Relaxed surfaces of CoNi2Cu2 (I4/mmm)

Miller indices refer to the conventional cell with roughly a = 2.5 Å, c = 17.7 Å. A slab's termination, or an adsorbate's site, needn't be the most stable one. Unless it was free, the lattice is the bulk crystal's, which may come from another functional.

A (001) slab (2 Co, 4 Cu and 4 Ni atoms), relaxed in RPBE:
10
Lattice="2.545 0 0 0 2.545 0 0 0 30.2333" pbc="T T F"
Cu 0 0 7.11
Ni 1.273 1.273 8.9
Co 0 0 10.623
Ni 1.273 1.273 12.343
Cu 0 0 14.18
Cu 1.273 1.273 16.054
Ni 0 0 17.89
Co 1.273 1.273 19.61
Ni 0 0 21.333
Cu 1.273 1.273 23.122

A (001) slab with H added as an adsorbate (8 Co, 16 Cu, 1 H and 16 Ni atoms), relaxed in RPBE with the first 32 atoms held:
41
Lattice="5.09 0 0 0 5.09 0 0 0 30.2333" pbc="T T F"
Cu 0 0 5.86
Cu 2.545 0 5.86
Cu 0 2.545 5.86
Cu 2.545 2.545 5.86
Ni 1.273 1.273 7.65
Ni 3.818 1.273 7.65
Ni 1.273 3.818 7.65
Ni 3.818 3.818 7.65
Co 0 0 9.373
Co 2.545 0 9.373
Co 0 2.545 9.373
Co 2.545 2.545 9.373
Ni 1.273 1.273 11.093
Ni 3.818 1.273 11.093
Ni 1.273 3.818 11.093
Ni 3.818 3.818 11.093
Cu 0 0 12.93
Cu 2.545 0 12.93
Cu 0 2.545 12.93
Cu 2.545 2.545 12.93
Cu 1.273 1.273 14.804
Cu 3.818 1.273 14.804
Cu 1.273 3.818 14.804
Cu 3.818 3.818 14.804
Ni 0 0 16.64
Ni 2.545 0 16.64
Ni 0 2.545 16.64
Ni 2.545 2.545 16.64
Co 1.273 1.273 18.36
Co 3.818 1.273 18.36
Co 1.273 3.818 18.36
Co 3.818 3.818 18.36
Ni 0 0 20.065
Ni 2.545 0 20.064
Ni 0 2.545 20.064
Ni 2.545 2.545 20.122
Cu 1.27 1.27 21.895
Cu 3.82 1.27 21.895
Cu 1.27 3.82 21.895
Cu 3.82 3.82 21.895
H 0 0 22.406

A (001) slab with H added as an adsorbate (8 Co, 16 Cu, 1 H and 16 Ni atoms), relaxed in RPBE with the first 32 atoms held:
41
Lattice="5.09 0 0 0 5.09 0 0 0 30.2333" pbc="T T F"
Cu 0 0 5.86
Cu 2.545 0 5.86
Cu 0 2.545 5.86
Cu 2.545 2.545 5.86
Ni 1.273 1.273 7.65
Ni 3.818 1.273 7.65
Ni 1.273 3.818 7.65
Ni 3.818 3.818 7.65
Co 0 0 9.373
Co 2.545 0 9.373
Co 0 2.545 9.373
Co 2.545 2.545 9.373
Ni 1.273 1.273 11.093
Ni 3.818 1.273 11.093
Ni 1.273 3.818 11.093
Ni 3.818 3.818 11.093
Cu 0 0 12.93
Cu 2.545 0 12.93
Cu 0 2.545 12.93
Cu 2.545 2.545 12.93
Cu 1.273 1.273 14.804
Cu 3.818 1.273 14.804
Cu 1.273 3.818 14.804
Cu 3.818 3.818 14.804
Ni 0 0 16.64
Ni 2.545 0 16.64
Ni 0 2.545 16.64
Ni 2.545 2.545 16.64
Co 1.273 1.273 18.36
Co 3.818 1.273 18.36
Co 1.273 3.818 18.36
Co 3.818 3.818 18.36
Ni 2.552 0 20.062
Ni 5.084 0 20.062
Ni 0.016 2.545 20.095
Ni 2.529 2.545 20.095
Cu 1.273 1.259 21.925
Cu 3.818 1.279 21.862
Cu 1.273 3.831 21.925
Cu 3.818 3.811 21.862
H 1.273 0 22.987

A (001) slab with CO added as an adsorbate (1 C, 8 Co, 16 Cu, 16 Ni and 1 O atoms, net moment 0.2 μB), relaxed in RPBE with the first 32 atoms held:
42
Lattice="5.09 0 0 0 5.09 0 0 0 30.2333" pbc="T T F"
Cu 0 0 5.86
Cu 2.545 0 5.86
Cu 0 2.545 5.86
Cu 2.545 2.545 5.86
Ni 1.273 1.273 7.65
Ni 3.818 1.273 7.65
Ni 1.273 3.818 7.65
Ni 3.818 3.818 7.65
Co 0 0 9.373
Co 2.545 0 9.373
Co 0 2.545 9.373
Co 2.545 2.545 9.373
Ni 1.273 1.273 11.093
Ni 3.818 1.273 11.093
Ni 1.273 3.818 11.093
Ni 3.818 3.818 11.093
Cu 0 0 12.93
Cu 2.545 0 12.93
Cu 0 2.545 12.93
Cu 2.545 2.545 12.93
Cu 1.273 1.273 14.804
Cu 3.818 1.273 14.804
Cu 1.273 3.818 14.804
Cu 3.818 3.818 14.804
Ni 0 0 16.64
Ni 2.545 0 16.64
Ni 0 2.545 16.64
Ni 2.545 2.545 16.64
Co 1.273 1.273 18.36
Co 3.818 1.273 18.36
Co 1.273 3.818 18.36
Co 3.818 3.818 18.36
Ni 0.014 0.014 20.08
Ni 2.531 0.014 20.08
Ni 0.014 2.531 20.08
Ni 2.531 2.531 20.08
Cu 3.818 3.818 21.826
Cu 3.818 1.273 21.853
Cu 1.273 3.818 21.853
Cu 1.273 1.273 22.023
C 1.273 1.273 23.88
O 1.273 1.273 25.034

A (001) slab with CO added as an adsorbate (1 C, 8 Co, 16 Cu, 16 Ni and 1 O atoms, net moment 0.1 μB), relaxed in RPBE with the first 32 atoms held:
42
Lattice="5.09 0 0 0 5.09 0 0 0 30.2333" pbc="T T F"
Cu 0 0 5.86
Cu 2.545 0 5.86
Cu 0 2.545 5.86
Cu 2.545 2.545 5.86
Ni 1.273 1.273 7.65
Ni 3.818 1.273 7.65
Ni 1.273 3.818 7.65
Ni 3.818 3.818 7.65
Co 0 0 9.373
Co 2.545 0 9.373
Co 0 2.545 9.373
Co 2.545 2.545 9.373
Ni 1.273 1.273 11.093
Ni 3.818 1.273 11.093
Ni 1.273 3.818 11.093
Ni 3.818 3.818 11.093
Cu 0 0 12.93
Cu 2.545 0 12.93
Cu 0 2.545 12.93
Cu 2.545 2.545 12.93
Cu 1.273 1.273 14.804
Cu 3.818 1.273 14.804
Cu 1.273 3.818 14.804
Cu 3.818 3.818 14.804
Ni 0 0 16.64
Ni 2.545 0 16.64
Ni 0 2.545 16.64
Ni 2.545 2.545 16.64
Co 1.273 1.273 18.36
Co 3.818 1.273 18.36
Co 1.273 3.818 18.36
Co 3.818 3.818 18.36
Ni 0 0 20.053
Ni 2.545 0 20.053
Ni 0.026 2.545 20.103
Ni 2.519 2.545 20.103
Cu 3.817 1.28 21.839
Cu 3.817 3.81 21.839
Cu 1.272 1.261 21.973
Cu 1.272 3.829 21.973
C 1.275 0 23.524
O 1.277 0 24.692

A (001) slab with CO added as an adsorbate (1 C, 8 Co, 16 Cu, 16 Ni and 1 O atoms, net moment 0.1 μB), relaxed in RPBE with the first 32 atoms held:
42
Lattice="5.09 0 0 0 5.09 0 0 0 30.2333" pbc="T T F"
Cu 0 0 5.86
Cu 2.545 0 5.86
Cu 0 2.545 5.86
Cu 2.545 2.545 5.86
Ni 1.273 1.273 7.65
Ni 3.818 1.273 7.65
Ni 1.273 3.818 7.65
Ni 3.818 3.818 7.65
Co 0 0 9.373
Co 2.545 0 9.373
Co 0 2.545 9.373
Co 2.545 2.545 9.373
Ni 1.273 1.273 11.093
Ni 3.818 1.273 11.093
Ni 1.273 3.818 11.093
Ni 3.818 3.818 11.093
Cu 0 0 12.93
Cu 2.545 0 12.93
Cu 0 2.545 12.93
Cu 2.545 2.545 12.93
Cu 1.273 1.273 14.804
Cu 3.818 1.273 14.804
Cu 1.273 3.818 14.804
Cu 3.818 3.818 14.804
Ni 0 0 16.64
Ni 2.545 0 16.64
Ni 0 2.545 16.64
Ni 2.545 2.545 16.64
Co 1.273 1.273 18.36
Co 3.818 1.273 18.36
Co 1.273 3.818 18.36
Co 3.818 3.818 18.36
Ni 0 0 20.016
Ni 2.545 0 20.084
Ni 0 2.545 20.084
Ni 2.545 2.545 20.129
Cu 1.259 1.258 21.914
Cu 3.832 1.258 21.913
Cu 1.259 3.831 21.914
Cu 3.832 3.831 21.913
C 0.004 5.086 23.123
O 0 5.089 24.315
